Relaxed surfaces of NaO2 (Pnnm)

Miller indices refer to the conventional cell with roughly a = 4.2 Å, b = 5.5 Å, c = 3.3 Å. A slab's termination, or an adsorbate's site, needn't be the most stable one. Unless it was free, the lattice is the bulk crystal's, which may come from another functional.

A (101) slab (12 Na and 24 O atoms), relaxed in r2SCAN+rVV10:
36
Lattice="5.3973 0 0 0 5.5152 0 0 0 28.3526" pbc="T T F"
O 5.01 0.475 7.453
O 2.312 2.283 7.453
Na 4.557 2.77 7.727
Na 1.858 5.503 7.727
O 1.462 3.198 7.922
O 4.161 5.075 7.922
O 1.561 0.466 10.022
O 4.26 2.291 10.022
Na 1.18 2.766 10.275
Na 3.879 5.507 10.275
O 3.49 3.22 10.588
O 0.791 5.053 10.588
O 3.477 0.456 12.58
O 0.778 2.302 12.58
Na 0.396 0.004 12.883
Na 3.095 2.753 12.883
O 0.014 3.22 13.169
O 2.713 5.052 13.169
O 0.018 0.463 15.184
O 2.717 2.295 15.184
Na 5.033 2.762 15.47
Na 2.335 5.511 15.47
O 1.953 3.214 15.772
O 4.651 5.059 15.772
O 1.939 0.463 17.765
O 4.638 2.295 17.765
Na 4.249 0.008 18.077
Na 1.55 2.749 18.077
O 3.869 3.223 18.332
O 1.17 5.049 18.332
O 3.96 0.44 20.429
O 1.261 2.318 20.429
Na 0.866 0.012 20.626
Na 3.564 2.746 20.626
O 0.412 3.232 20.901
O 3.111 5.041 20.901

A (111) slab (20 Na and 40 O atoms), relaxed in r2SCAN+rVV10 with the first 24 atoms held:
60
Lattice="5.3973 0 0 1.5336 12.1867 0 0 0 28.241" pbc="T T F"
O 5.014 4.431 12.1
O 3.082 10.524 12.1
O 4.247 3.35 12.232
Na 1.932 3.89 12.166
O 2.315 9.443 12.232
Na 5.397 9.984 12.166
O 4.247 -0.001 12.88
O 2.315 6.092 12.88
Na 1.165 0.293 13.338
Na 4.631 6.386 13.338
O 3.48 0.587 13.796
O 1.548 6.681 13.796
O 1.549 3.329 14.445
O 5.014 9.423 14.445
Na 3.864 2.789 14.511
Na 1.932 8.882 14.511
O 0.781 2.249 14.577
O 4.247 8.342 14.577
O 4.247 4.991 15.225
O 2.315 11.084 15.225
Na 1.165 5.285 15.683
Na 4.631 11.378 15.683
O 3.48 5.579 16.141
O 1.548 11.672 16.141
O 2.906 0.546 7.521
Na 5.16 0.099 7.649
O 3.563 11.732 7.619
O 0.3 2.277 8.194
Na 2.541 2.553 8.664
O 4.832 2.828 9.046
O 2.159 4.528 9.84
Na 5.262 4.992 9.826
O 3.019 5.542 9.752
O 5.906 10.48 9.882
Na 3.57 11.125 9.858
O 6.616 11.612 9.878
O 2.33 1.135 10.553
O 5.691 7.136 10.623
Na 4.633 1.424 11
Na 2.549 7.479 10.985
O 4.851 7.82 11.398
O 1.543 1.694 11.471
O 2.826 1.194 16.819
Na 0.569 1.681 16.841
O 3.691 2.206 16.831
O 1.562 8.34 16.795
O 6.184 7.262 16.918
Na 3.874 7.77 16.854
O 0.98 3.854 17.632
O 4.107 10.024 17.597
Na 3.277 4.139 18.002
Na 6.444 10.265 17.998
O 3.302 10.859 18.259
O 5.524 4.434 18.477
O 2.876 6.08 19.219
Na 6.037 6.583 19.214
O 3.771 7.063 19.153
Na 3.428 9.202 19.892
O 1.153 8.715 20
O 5.672 9.715 20.115

A (111) slab (20 Na and 40 O atoms), relaxed in r2SCAN+rVV10:
60
Lattice="5.3973 0 0 1.5336 12.1867 0 0 0 27.4606" pbc="T T F"
O 0.352 2.375 7.318
Na 2.592 2.726 7.926
O 4.922 2.881 8.233
O 3.035 5.619 8.922
O 2.146 4.642 9.091
Na 5.249 5.02 9.06
O 6.578 11.575 9.091
O 5.807 10.495 9.158
Na 3.488 11.151 9.181
O 2.37 1.177 9.651
O 5.685 7.145 9.848
Na 4.679 1.436 10.125
Na 2.532 7.482 10.234
O 1.583 1.666 10.616
O 4.831 7.806 10.627
Na 1.889 3.892 11.348
O 4.975 4.433 11.334
O 4.205 3.348 11.405
Na 5.443 9.919 11.422
O 3.132 10.494 11.369
O 2.344 9.424 11.499
O 4.245 0.001 12.037
O 2.297 6.073 12.125
Na 1.162 0.282 12.55
Na 4.619 6.42 12.556
O 3.49 0.564 12.98
O 1.547 6.692 13.037
O 1.517 3.322 13.613
O 0.745 2.245 13.749
Na 3.827 2.785 13.677
O 5.049 9.427 13.711
O 4.279 8.349 13.846
Na 1.968 8.887 13.782
O 4.245 4.984 14.415
O 2.305 11.107 14.483
Na 1.172 5.254 14.894
Na 4.632 11.389 14.913
O 3.495 5.602 15.327
O 1.55 11.672 15.424
Na 0.351 1.754 16.039
O 3.449 2.251 15.962
O 2.663 1.179 16.093
O 6.222 7.237 16.127
Na 3.909 7.779 16.112
O 1.592 8.324 16.054
O 0.959 3.871 16.823
O 4.216 10.004 16.848
Na 3.258 4.197 17.222
Na 6.517 10.237 17.336
O 5.503 4.536 17.598
O 3.428 10.491 17.814
Na 2.309 0.518 18.281
O 5.388 1.174 18.301
O 4.617 0.094 18.379
Na 5.949 6.655 18.401
O 3.654 7.029 18.368
O 2.766 6.053 18.55
O 6.278 8.797 19.224
Na 3.21 8.942 19.538
O 5.452 9.272 20.156

A (110) slab (16 Na and 32 O atoms, net moment 1.9 μB), relaxed in r2SCAN+rVV10 with the first 18 atoms held:
48
Lattice="6.4634 0 0 3.2265 7.0099 0 0 0 27.3974" pbc="T T F"
O 3.229 6.443 11.854
O 6.461 6.443 11.854
O 4.847 3.663 12.423
O 8.079 3.663 12.423
O 1.621 2.344 12.61
O 4.853 2.344 12.61
O 3.235 6.575 13.179
O 6.466 6.575 13.179
Na 3.237 1.669 14.218
Na 6.469 1.669 14.218
Na 4.85 5.173 14.218
Na 8.082 5.173 14.218
O 3.234 3.772 15.258
O 6.466 3.772 15.258
O 1.621 0.993 15.827
O 4.853 0.993 15.827
O 4.853 6.684 16.014
O 8.085 6.684 16.014
O 4.857 4.931 7.783
O 8.091 4.932 7.783
Na 3.242 6.353 8.109
Na 6.473 6.351 8.11
Na 1.615 2.872 8.418
Na 4.845 2.871 8.419
O 3.229 1.343 8.809
O 6.462 1.345 8.809
O 4.855 5.126 9.197
O 8.088 5.127 9.197
O 3.232 2.246 9.911
O 6.464 2.247 9.911
Na 1.618 0.86 10.792
Na 4.85 0.859 10.792
Na 3.235 4.324 10.797
Na 6.467 4.324 10.797
O 3.179 3.893 16.589
O 6.411 3.893 16.589
Na 1.536 2.493 17.613
Na 4.767 2.493 17.613
Na 3.268 6.032 17.552
Na 6.499 6.032 17.552
O 3.149 1.11 18.603
O 6.381 1.111 18.602
O 4.931 5.196 19.044
O 8.162 5.196 19.043
O 1.851 4.01 19.425
O 5.082 4.01 19.426
O 3.052 0.456 19.688
O 6.282 0.457 19.687
